Relaxed structures: Hf3N

Superlattices of Hf3N and Zr3N were built with (0001) interfaces. Each has n planes of Hf and then n of Zr, and n was varied. Each stands free: its atoms and lattice relaxed, so the two kinds of layer share one in-plane lattice. The two pure crystals are given unstrained, in the same structure.

Hf3N (R-3c), relaxed in PBEsol (Quantum ESPRESSO):
{"group": "R-3c", "cell": {"a": 5.518, "c": 15.399}, "sites": [["Hf", "18e", 0, 0.3443, 0.75], ["N", "6b", 0, 0, 0]]}

Hf3Zr3N2 (R32), 1 + 1 superlattice, relaxed in PBEsol (Quantum ESPRESSO):
{"group": "R32", "cell": {"a": 5.561, "c": 15.498}, "sites": [["Hf", "9d", 0, 0.6543, 0], ["N", "6c", 0, 0, 0.2523], ["Zr", "9e", 0, 0.3462, 0.5]]}

Hf3Zr3N2 (R-3), 2 + 2 superlattice, relaxed in PBEsol (Quantum ESPRESSO):
{"group": "R-3", "cell": {"a": 5.562, "c": 30.969}, "sites": [["Hf", "18f", 0.0002, 0.6548, 0.8745], ["N", "3a", 0, 0, 0], ["N", "3b", 0, 0, 0.5], ["N", "6c", 0, 0, 0.2483], ["Zr", "18f", 0.0002, 0.3467, 0.6245]]}

Zr3N (R-3c), relaxed in r2SCAN (VASP):
{"group": "R-3c", "cell": {"a": 5.67, "c": 15.737}, "sites": [["N", "6b", 0, 0, 0], ["Zr", "18e", 0, 0.3486, 0.25]]}
